Relaxed surfaces of Pd8Si2P (C2/m)

Miller indices refer to the conventional cell with roughly a = 14.8 Å, b = 4.1 Å, c = 5.6 Å, beta = 107.1°. A slab's termination, or an adsorbate's site, needn't be the most stable one. Unless it was free, the lattice is the bulk crystal's, which may come from another functional.

A (201) slab (3 P, 24 Pd and 6 Si atoms), relaxed in r2SCAN:
33
Lattice="4.0228 0 0 2.0114 10.4605 0 0 0 24.596" pbc="T T F"
Pd 4.024 0.756 7.207
Pd 4.024 9.036 7.445
Pd 4.025 6.273 7.577
Si 2.013 7.622 7.988
Pd 2.012 2.997 8.109
Si 2.012 0.631 8.623
P 4.024 4.194 8.743
Pd 2.013 5.525 9.249
Pd 2.012 9.51 9.387
Pd 4.023 1.891 9.674
Pd 4.023 7.655 10.015
Pd 2.012 0.067 11.016
Pd 4.024 4.888 11.018
Pd 2.012 2.883 11.274
Pd 2.011 7.027 11.803
Si 4.023 1.376 12
P 4.023 8.319 12.298
Si 2.011 4.802 12.596
Pd 2.012 9.611 12.793
Pd 4.022 3.294 13.322
Pd 2.01 1.29 13.578
Pd 4.022 6.111 13.58
Pd 4.023 8.984 14.581
Pd 2.011 4.287 14.922
Pd 2.011 7.128 15.209
Pd 4.021 0.653 15.347
P 2.01 1.984 15.853
Si 4.022 5.547 15.973
Pd 4.022 3.181 16.487
Si 2.01 9.016 16.608
Pd 4.021 10.365 17.019
Pd 4.022 7.602 17.151
Pd 2.01 5.422 17.389

A (201) slab with O added as an adsorbate (1 O, 6 P, 48 Pd and 12 Si atoms), relaxed in r2SCAN with the first 34 atoms held:
67
Lattice="8.0455 0 0 2.0114 10.4605 0 0 0 24.596" pbc="T T F"
Pd 4.024 0.756 5.957
Pd 8.046 0.756 5.957
Pd 4.024 9.036 6.195
Pd 8.047 9.036 6.195
Pd 4.025 6.273 6.327
Pd 8.047 6.273 6.327
Si 2.013 7.622 6.738
Si 6.036 7.622 6.738
Pd 2.012 2.997 6.859
Pd 6.035 2.997 6.859
Si 2.012 0.631 7.373
Si 6.035 0.631 7.373
P 4.024 4.194 7.493
P 8.047 4.194 7.493
Pd 2.013 5.525 7.999
Pd 6.036 5.525 7.999
Pd 2.012 9.51 8.137
Pd 6.035 9.51 8.137
Pd 4.023 1.891 8.424
Pd 8.046 1.891 8.424
Pd 4.023 7.655 8.765
Pd 8.046 7.655 8.765
Pd 2.012 0.067 9.766
Pd 6.035 0.067 9.766
Pd 4.024 4.888 9.768
Pd 8.047 4.888 9.768
Pd 2.012 2.883 10.024
Pd 6.035 2.883 10.024
Pd 2.011 7.027 10.553
Pd 6.034 7.027 10.553
Si 4.023 1.376 10.75
Si 8.046 1.376 10.75
P 4.023 8.319 11.048
P 8.046 8.319 11.048
Si 6.039 4.797 11.343
Si 2.008 4.809 11.353
Pd 2.005 9.621 11.533
Pd 6.035 9.6 11.545
Pd 4.042 3.32 12.065
Pd 8.021 3.271 12.08
Pd 2.111 1.29 12.33
Pd 5.961 1.277 12.338
Pd 4.104 6.119 12.335
Pd 7.986 6.111 12.337
Pd 3.995 8.981 13.325
Pd 8.076 8.98 13.35
Pd 2.001 4.217 13.649
Pd 6.03 4.352 13.695
Pd 2.024 7.007 13.852
Pd 8.07 0.774 13.981
Pd 6.028 7.263 14.132
Pd 4.021 0.539 14.248
P 2.013 1.968 14.625
P 6.011 2.023 14.591
Si 3.959 5.557 14.739
Si 8.002 5.558 14.739
Si 2.022 9.044 15.009
Pd 4.019 3.174 15.236
Pd 8.021 3.206 15.279
Si 6.304 9.025 15.665
Pd 3.857 10.401 15.797
Pd 8.226 10.425 15.784
Pd 3.779 7.569 15.932
Pd 8.259 7.616 15.918
Pd 1.934 5.327 16.13
Pd 5.966 5.408 16.158
O 5.219 8.986 16.868

A (201) slab with O added as an adsorbate (1 O, 6 P, 48 Pd and 12 Si atoms), relaxed in r2SCAN with the first 34 atoms held:
67
Lattice="8.0455 0 0 2.0114 10.4605 0 0 0 24.596" pbc="T T F"
Pd 4.024 0.756 5.957
Pd 8.046 0.756 5.957
Pd 4.024 9.036 6.195
Pd 8.047 9.036 6.195
Pd 4.025 6.273 6.327
Pd 8.047 6.273 6.327
Si 2.013 7.622 6.738
Si 6.036 7.622 6.738
Pd 2.012 2.997 6.859
Pd 6.035 2.997 6.859
Si 2.012 0.631 7.373
Si 6.035 0.631 7.373
P 4.024 4.194 7.493
P 8.047 4.194 7.493
Pd 2.013 5.525 7.999
Pd 6.036 5.525 7.999
Pd 2.012 9.51 8.137
Pd 6.035 9.51 8.137
Pd 4.023 1.891 8.424
Pd 8.046 1.891 8.424
Pd 4.023 7.655 8.765
Pd 8.046 7.655 8.765
Pd 2.012 0.067 9.766
Pd 6.035 0.067 9.766
Pd 4.024 4.888 9.768
Pd 8.047 4.888 9.768
Pd 2.012 2.883 10.024
Pd 6.035 2.883 10.024
Pd 2.011 7.027 10.553
Pd 6.034 7.027 10.553
Si 4.023 1.376 10.75
Si 8.046 1.376 10.75
P 4.023 8.319 11.048
P 8.046 8.319 11.048
Si 6.033 4.806 11.345
Si 2.013 4.792 11.376
Pd 6.033 9.62 11.472
Pd 2.014 9.601 11.586
Pd 3.979 3.285 12.082
Pd 8.089 3.305 12.075
Pd 1.979 1.28 12.336
Pd 6.068 1.298 12.331
Pd 3.973 6.098 12.328
Pd 8.09 6.103 12.327
Pd 4.136 8.985 13.324
Pd 7.933 8.988 13.316
Pd 6.035 4.186 13.638
Pd 2.009 4.351 13.778
Pd 6.032 6.975 13.884
Pd 2.01 7.402 13.874
Pd 4.02 0.699 14.077
Pd 8.049 0.593 14.164
P 6.05 1.945 14.626
P 1.996 1.974 14.604
Si 4.073 5.52 14.714
Si 8.008 5.51 14.714
Si 6.036 8.991 15.129
Pd 8.04 3.144 15.243
Pd 4.028 3.167 15.254
Si 2.008 8.901 15.712
Pd 8.039 10.289 15.749
Pd 4.031 10.303 15.753
Pd 7.827 7.55 15.917
Pd 4.259 7.554 15.931
Pd 6.043 5.262 16.142
Pd 2.024 5.799 16.069
O 2.072 7.832 16.97

A (201) slab (6 P, 48 Pd and 12 Si atoms), relaxed in r2SCAN with the first 34 atoms held:
66
Lattice="8.0455 0 0 2.0114 10.4605 0 0 0 24.596" pbc="T T F"
Pd 4.024 0.756 5.957
Pd 8.046 0.756 5.957
Pd 4.024 9.036 6.195
Pd 8.047 9.036 6.195
Pd 4.025 6.273 6.327
Pd 8.047 6.273 6.327
Si 2.013 7.622 6.738
Si 6.036 7.622 6.738
Pd 2.012 2.997 6.859
Pd 6.035 2.997 6.859
Si 2.012 0.631 7.373
Si 6.035 0.631 7.373
P 4.024 4.194 7.493
P 8.047 4.194 7.493
Pd 2.013 5.525 7.999
Pd 6.036 5.525 7.999
Pd 2.012 9.51 8.137
Pd 6.035 9.51 8.137
Pd 4.023 1.891 8.424
Pd 8.046 1.891 8.424
Pd 4.023 7.655 8.765
Pd 8.046 7.655 8.765
Pd 2.012 0.067 9.766
Pd 6.035 0.067 9.766
Pd 4.024 4.888 9.768
Pd 8.047 4.888 9.768
Pd 2.012 2.883 10.024
Pd 6.035 2.883 10.024
Pd 2.011 7.027 10.553
Pd 6.034 7.027 10.553
Si 4.023 1.376 10.75
Si 8.046 1.376 10.75
P 4.023 8.319 11.048
P 8.046 8.319 11.048
Si 2.011 4.802 11.347
Si 6.033 4.802 11.347
Pd 2.013 9.61 11.54
Pd 6.035 9.61 11.542
Pd 4.022 3.295 12.073
Pd 8.046 3.295 12.072
Pd 2.01 1.292 12.327
Pd 6.032 1.293 12.327
Pd 4.021 6.11 12.33
Pd 8.043 6.11 12.329
Pd 4.022 8.993 13.332
Pd 8.047 8.994 13.331
Pd 2.012 4.295 13.673
Pd 6.034 4.293 13.672
Pd 2.01 7.135 13.945
Pd 6.033 7.137 13.948
Pd 4.02 0.658 14.095
Pd 8.042 0.659 14.096
P 2.009 1.992 14.6
P 6.032 1.991 14.6
Si 4.028 5.55 14.723
Si 8.048 5.552 14.723
Pd 4.023 3.184 15.236
Pd 8.045 3.186 15.235
Si 2.009 9.023 15.343
Si 6.031 9.023 15.348
Pd 4.02 10.377 15.769
Pd 8.041 10.375 15.769
Pd 4.02 7.614 15.894
Pd 8.044 7.614 15.895
Pd 2.015 5.438 16.135
Pd 6.038 5.439 16.136

A (201) slab with CO added as an adsorbate (1 C, 1 O, 6 P, 48 Pd and 12 Si atoms), relaxed in r2SCAN with the first 34 atoms held:
68
Lattice="8.0455 0 0 2.0114 10.4605 0 0 0 24.596" pbc="T T F"
Pd 4.024 0.756 5.957
Pd 8.046 0.756 5.957
Pd 4.024 9.036 6.195
Pd 8.047 9.036 6.195
Pd 4.025 6.273 6.327
Pd 8.047 6.273 6.327
Si 2.013 7.622 6.738
Si 6.036 7.622 6.738
Pd 2.012 2.997 6.859
Pd 6.035 2.997 6.859
Si 2.012 0.631 7.373
Si 6.035 0.631 7.373
P 4.024 4.194 7.493
P 8.047 4.194 7.493
Pd 2.013 5.525 7.999
Pd 6.036 5.525 7.999
Pd 2.012 9.51 8.137
Pd 6.035 9.51 8.137
Pd 4.023 1.891 8.424
Pd 8.046 1.891 8.424
Pd 4.023 7.655 8.765
Pd 8.046 7.655 8.765
Pd 2.012 0.067 9.766
Pd 6.035 0.067 9.766
Pd 4.024 4.888 9.768
Pd 8.047 4.888 9.768
Pd 2.012 2.883 10.024
Pd 6.035 2.883 10.024
Pd 2.011 7.027 10.553
Pd 6.034 7.027 10.553
Si 4.023 1.376 10.75
Si 8.046 1.376 10.75
P 4.023 8.319 11.048
P 8.046 8.319 11.048
Si 2.008 4.8 11.335
Si 6.035 4.797 11.373
Pd 2.018 9.607 11.537
Pd 6.031 9.61 11.554
Pd 4.043 3.3 12.084
Pd 7.997 3.296 12.075
Pd 1.996 1.302 12.325
Pd 6.029 1.286 12.329
Pd 4.028 6.117 12.306
Pd 8.058 6.099 12.326
Pd 8.064 8.982 13.335
Pd 4.016 8.973 13.355
Pd 1.972 4.241 13.648
Pd 6.031 4.315 13.762
Pd 6.041 7.144 13.865
Pd 2.033 7.095 13.951
Pd 4.004 0.682 14.079
Pd 8.038 0.656 14.102
P 1.98 1.957 14.625
P 6.016 1.999 14.603
Si 3.915 5.51 14.654
Si 8.041 5.524 14.729
Pd 3.977 3.167 15.241
Si 6.036 9.037 15.239
Pd 8.033 3.163 15.263
Si 1.994 9.009 15.32
Pd 4.026 10.32 15.77
Pd 8.028 10.369 15.754
Pd 8.026 7.596 15.864
Pd 3.968 7.539 15.989
Pd 1.965 5.376 16.142
Pd 5.853 5.563 16.2
C 5.028 6.796 17.602
O 5.156 6.97 18.737

A (201) slab with CO added as an adsorbate (1 C, 1 O, 6 P, 48 Pd and 12 Si atoms), relaxed in r2SCAN with the first 34 atoms held:
68
Lattice="8.0455 0 0 2.0114 10.4605 0 0 0 24.596" pbc="T T F"
Pd 4.024 0.756 5.957
Pd 8.046 0.756 5.957
Pd 4.024 9.036 6.195
Pd 8.047 9.036 6.195
Pd 4.025 6.273 6.327
Pd 8.047 6.273 6.327
Si 2.013 7.622 6.738
Si 6.036 7.622 6.738
Pd 2.012 2.997 6.859
Pd 6.035 2.997 6.859
Si 2.012 0.631 7.373
Si 6.035 0.631 7.373
P 4.024 4.194 7.493
P 8.047 4.194 7.493
Pd 2.013 5.525 7.999
Pd 6.036 5.525 7.999
Pd 2.012 9.51 8.137
Pd 6.035 9.51 8.137
Pd 4.023 1.891 8.424
Pd 8.046 1.891 8.424
Pd 4.023 7.655 8.765
Pd 8.046 7.655 8.765
Pd 2.012 0.067 9.766
Pd 6.035 0.067 9.766
Pd 4.024 4.888 9.768
Pd 8.047 4.888 9.768
Pd 2.012 2.883 10.024
Pd 6.035 2.883 10.024
Pd 2.011 7.027 10.553
Pd 6.034 7.027 10.553
Si 4.023 1.376 10.75
Si 8.046 1.376 10.75
P 4.023 8.319 11.048
P 8.046 8.319 11.048
Si 6.035 4.801 11.331
Si 2.011 4.795 11.377
Pd 2.013 9.611 11.538
Pd 6.035 9.604 11.544
Pd 3.984 3.302 12.079
Pd 8.089 3.296 12.084
Pd 2.019 1.281 12.333
Pd 6.027 1.305 12.326
Pd 4.02 6.11 12.314
Pd 8.047 6.106 12.312
Pd 4.014 8.974 13.341
Pd 8.057 8.975 13.337
Pd 6.035 4.258 13.64
Pd 2.015 4.323 13.784
Pd 2.009 7.113 13.913
Pd 6.035 7.11 13.93
Pd 4.023 0.635 14.099
Pd 8.044 0.661 14.084
P 2.013 1.992 14.608
P 6.033 1.958 14.611
Si 4.088 5.522 14.693
Si 7.989 5.524 14.691
Pd 4.055 3.153 15.238
Pd 8.016 3.16 15.241
Si 2.014 9.017 15.286
Si 6.032 8.999 15.34
Pd 8.052 10.344 15.769
Pd 4.014 10.361 15.764
Pd 4.041 7.586 15.886
Pd 8.028 7.578 15.889
Pd 6.037 5.396 16.135
Pd 2.017 5.519 16.229
C 2.02 5.919 18.094
O 2.024 6.181 19.204

A (201) slab with CO added as an adsorbate (1 C, 1 O, 6 P, 48 Pd and 12 Si atoms), relaxed in r2SCAN with the first 34 atoms held:
68
Lattice="8.0455 0 0 2.0114 10.4605 0 0 0 24.596" pbc="T T F"
Pd 4.024 0.756 5.957
Pd 8.046 0.756 5.957
Pd 4.024 9.036 6.195
Pd 8.047 9.036 6.195
Pd 4.025 6.273 6.327
Pd 8.047 6.273 6.327
Si 2.013 7.622 6.738
Si 6.036 7.622 6.738
Pd 2.012 2.997 6.859
Pd 6.035 2.997 6.859
Si 2.012 0.631 7.373
Si 6.035 0.631 7.373
P 4.024 4.194 7.493
P 8.047 4.194 7.493
Pd 2.013 5.525 7.999
Pd 6.036 5.525 7.999
Pd 2.012 9.51 8.137
Pd 6.035 9.51 8.137
Pd 4.023 1.891 8.424
Pd 8.046 1.891 8.424
Pd 4.023 7.655 8.765
Pd 8.046 7.655 8.765
Pd 2.012 0.067 9.766
Pd 6.035 0.067 9.766
Pd 4.024 4.888 9.768
Pd 8.047 4.888 9.768
Pd 2.012 2.883 10.024
Pd 6.035 2.883 10.024
Pd 2.011 7.027 10.553
Pd 6.034 7.027 10.553
Si 4.023 1.376 10.75
Si 8.046 1.376 10.75
P 4.023 8.319 11.048
P 8.046 8.319 11.048
Si 1.996 4.794 11.371
Si 6.048 4.795 11.37
Pd 2.017 9.608 11.545
Pd 6.031 9.603 11.543
Pd 4.02 3.317 12.1
Pd 8.045 3.293 12.076
Pd 2.017 1.283 12.334
Pd 6.025 1.291 12.328
Pd 4.024 6.14 12.254
Pd 8.044 6.099 12.327
Pd 8.051 8.933 13.338
Pd 4.019 8.925 13.36
Pd 1.956 4.248 13.754
Pd 6.083 4.253 13.752
Pd 2.016 7.038 13.985
Pd 6.029 7.042 13.99
Pd 4.023 0.574 14.077
Pd 8.038 0.611 14.086
Si 4.02 5.488 14.506
P 2.001 1.926 14.618
P 6.036 1.928 14.614
Si 8.042 5.475 14.763
Pd 4.021 3.064 15.193
Pd 8.039 3.102 15.281
Si 1.995 8.978 15.319
Si 6.047 8.972 15.338
Pd 4.016 10.329 15.766
Pd 8.045 10.317 15.781
Pd 8.049 7.537 15.879
Pd 4.022 7.602 15.987
Pd 2.479 5.368 16.286
Pd 5.548 5.357 16.29
C 4.017 6.098 17.565
O 4.018 6.174 18.731

A (201) slab (2 P, 16 Pd and 4 Si atoms), relaxed in RPBE:
22
Lattice="4.0891 0 0 2.0446 10.6053 0 0 0 20.9608" pbc="T T F"
Pd 4.089 0.885 7.308
Pd 4.089 9.149 7.385
Pd 4.089 6.321 7.495
Si 2.045 7.711 7.92
Pd 2.045 2.992 8.253
Si 2.045 0.591 8.683
P 4.089 4.235 8.788
Pd 2.045 5.604 9.228
Pd 2.045 9.613 9.374
Pd 4.089 1.911 9.918
Pd 4.089 7.714 9.931
Pd 2.045 0.087 11.043
Pd 4.089 4.89 11.03
Pd 2.045 2.991 11.587
Pd 2.045 6.999 11.732
P 4.089 8.368 12.173
Si 4.089 1.407 12.278
Pd 2.045 9.612 12.708
Si 2.045 4.892 13.041
Pd 4.089 6.282 13.466
Pd 4.089 3.454 13.576
Pd 2.045 1.114 13.653

A (201) slab with H added as an adsorbate (1 H, 4 P, 32 Pd and 8 Si atoms), relaxed in RPBE with the first 22 atoms held:
45
Lattice="8.1783 0 0 2.0446 10.6053 0 0 0 20.9608" pbc="T T F"
Pd 4.089 0.885 6.058
Pd 8.178 0.885 6.058
Pd 4.089 9.149 6.135
Pd 8.178 9.149 6.135
Pd 4.089 6.321 6.245
Pd 8.178 6.321 6.245
Si 2.045 7.711 6.67
Si 6.134 7.711 6.67
Pd 2.045 2.992 7.003
Pd 6.134 2.992 7.003
Si 2.045 0.591 7.433
Si 6.134 0.591 7.433
P 4.089 4.235 7.538
P 8.178 4.235 7.538
Pd 2.045 5.604 7.978
Pd 6.134 5.604 7.978
Pd 2.045 9.613 8.124
Pd 6.134 9.613 8.124
Pd 4.089 1.911 8.668
Pd 8.178 1.911 8.668
Pd 4.089 7.714 8.681
Pd 8.178 7.714 8.681
Pd 2.037 0.078 9.818
Pd 6.156 0.078 9.799
Pd 4.094 4.884 9.793
Pd 8.167 4.899 9.781
Pd 2.025 3.007 10.267
Pd 6.123 2.975 10.343
Pd 2.054 7.037 10.479
Pd 6.135 7.022 10.473
P 4.105 8.379 10.927
P 8.2 8.384 10.923
Si 4.173 1.384 11.014
Si 8.209 1.401 11.03
Pd 2.076 9.625 11.5
Pd 6.162 9.607 11.469
Si 2.042 4.91 11.713
Si 6.142 4.901 11.732
Pd 4.097 6.259 12.198
Pd 8.18 6.292 12.198
Pd 8.196 3.461 12.312
Pd 6.198 1.105 12.422
Pd 2.16 1.202 12.423
Pd 4.034 3.394 12.375
H 2.956 2.416 13.4

A (201) slab with OH added as an adsorbate (1 H, 1 O, 4 P, 32 Pd and 8 Si atoms), relaxed in RPBE with the first 22 atoms held:
46
Lattice="8.1783 0 0 2.0446 10.6053 0 0 0 20.9608" pbc="T T F"
Pd 4.089 0.885 6.058
Pd 8.178 0.885 6.058
Pd 4.089 9.149 6.135
Pd 8.178 9.149 6.135
Pd 4.089 6.321 6.245
Pd 8.178 6.321 6.245
Si 2.045 7.711 6.67
Si 6.134 7.711 6.67
Pd 2.045 2.992 7.003
Pd 6.134 2.992 7.003
Si 2.045 0.591 7.433
Si 6.134 0.591 7.433
P 4.089 4.235 7.538
P 8.178 4.235 7.538
Pd 2.045 5.604 7.978
Pd 6.134 5.604 7.978
Pd 2.045 9.613 8.124
Pd 6.134 9.613 8.124
Pd 4.089 1.911 8.668
Pd 8.178 1.911 8.668
Pd 4.089 7.714 8.681
Pd 8.178 7.714 8.681
Pd 6.136 0.072 9.784
Pd 2.043 0.158 9.792
Pd 4.093 4.856 9.779
Pd 8.175 4.858 9.776
Pd 6.133 2.943 10.237
Pd 6.134 7.034 10.433
Pd 2.044 6.947 10.534
Pd 2.046 3.092 10.621
P 4.076 8.367 10.908
P 8.192 8.375 10.912
Si 4.075 1.417 11.039
Si 8.199 1.412 11.04
Pd 2.059 9.6 11.425
Pd 6.12 9.614 11.431
Si 6.134 4.905 11.625
Pd 4.121 6.274 12.174
Pd 8.146 6.276 12.174
Pd 7.972 3.432 12.349
Si 2.04 4.858 12.283
Pd 2.047 1.004 12.432
Pd 6.137 1.077 12.383
Pd 4.298 3.429 12.354
O 2.057 4.52 13.988
H 2.073 5.31 14.555

A (201) slab with OH added as an adsorbate (1 H, 1 O, 4 P, 32 Pd and 8 Si atoms), relaxed in RPBE with the first 22 atoms held:
46
Lattice="8.1783 0 0 2.0446 10.6053 0 0 0 20.9608" pbc="T T F"
Pd 4.089 0.885 6.058
Pd 8.178 0.885 6.058
Pd 4.089 9.149 6.135
Pd 8.178 9.149 6.135
Pd 4.089 6.321 6.245
Pd 8.178 6.321 6.245
Si 2.045 7.711 6.67
Si 6.134 7.711 6.67
Pd 2.045 2.992 7.003
Pd 6.134 2.992 7.003
Si 2.045 0.591 7.433
Si 6.134 0.591 7.433
P 4.089 4.235 7.538
P 8.178 4.235 7.538
Pd 2.045 5.604 7.978
Pd 6.134 5.604 7.978
Pd 2.045 9.613 8.124
Pd 6.134 9.613 8.124
Pd 4.089 1.911 8.668
Pd 8.178 1.911 8.668
Pd 4.089 7.714 8.681
Pd 8.178 7.714 8.681
Pd 2.037 0.118 9.845
Pd 6.155 0.08 9.797
Pd 4.092 4.873 9.807
Pd 8.175 4.883 9.779
Pd 2.057 3.004 10.306
Pd 6.117 2.965 10.325
Pd 2.047 7.038 10.469
Pd 6.129 7.021 10.479
P 4.101 8.377 10.915
P 8.193 8.387 10.924
Si 4.134 1.417 11.01
Si 8.213 1.398 11.026
Pd 6.151 9.632 11.444
Pd 2.066 9.617 11.493
Si 2.048 4.924 11.706
Si 6.097 4.893 11.725
Pd 4.072 6.294 12.215
Pd 8.172 6.284 12.19
Pd 8.158 3.464 12.291
Pd 6.201 1.093 12.408
Pd 4.134 3.425 12.401
Pd 2.038 1.212 12.463
O 3.084 2.314 14.053
H 2.459 2.943 14.45

A (201) slab (4 P, 32 Pd and 8 Si atoms), relaxed in RPBE with the first 22 atoms held:
44
Lattice="8.1783 0 0 2.0446 10.6053 0 0 0 20.9608" pbc="T T F"
Pd 4.089 0.885 6.058
Pd 8.178 0.885 6.058
Pd 4.089 9.149 6.135
Pd 8.178 9.149 6.135
Pd 4.089 6.321 6.245
Pd 8.178 6.321 6.245
Si 2.045 7.711 6.67
Si 6.134 7.711 6.67
Pd 2.045 2.992 7.003
Pd 6.134 2.992 7.003
Si 2.045 0.591 7.433
Si 6.134 0.591 7.433
P 4.089 4.235 7.538
P 8.178 4.235 7.538
Pd 2.045 5.604 7.978
Pd 6.134 5.604 7.978
Pd 2.045 9.613 8.124
Pd 6.134 9.613 8.124
Pd 4.089 1.911 8.668
Pd 8.178 1.911 8.668
Pd 4.089 7.714 8.681
Pd 8.178 7.714 8.681
Pd 2.045 0.098 9.797
Pd 6.134 0.099 9.795
Pd 4.092 4.896 9.775
Pd 8.175 4.896 9.775
Pd 2.044 3.007 10.328
Pd 6.133 3.002 10.339
Pd 2.044 7.008 10.477
Pd 6.133 7.012 10.477
P 4.089 8.382 10.916
P 8.176 8.38 10.918
Si 4.089 1.416 11.032
Si 8.178 1.414 11.031
Pd 2.045 9.619 11.451
Pd 6.133 9.621 11.453
Si 2.043 4.906 11.787
Si 6.133 4.909 11.785
Pd 4.089 6.298 12.208
Pd 8.176 6.297 12.208
Pd 4.084 3.47 12.321
Pd 8.182 3.469 12.321
Pd 2.044 1.146 12.401
Pd 6.133 1.134 12.402
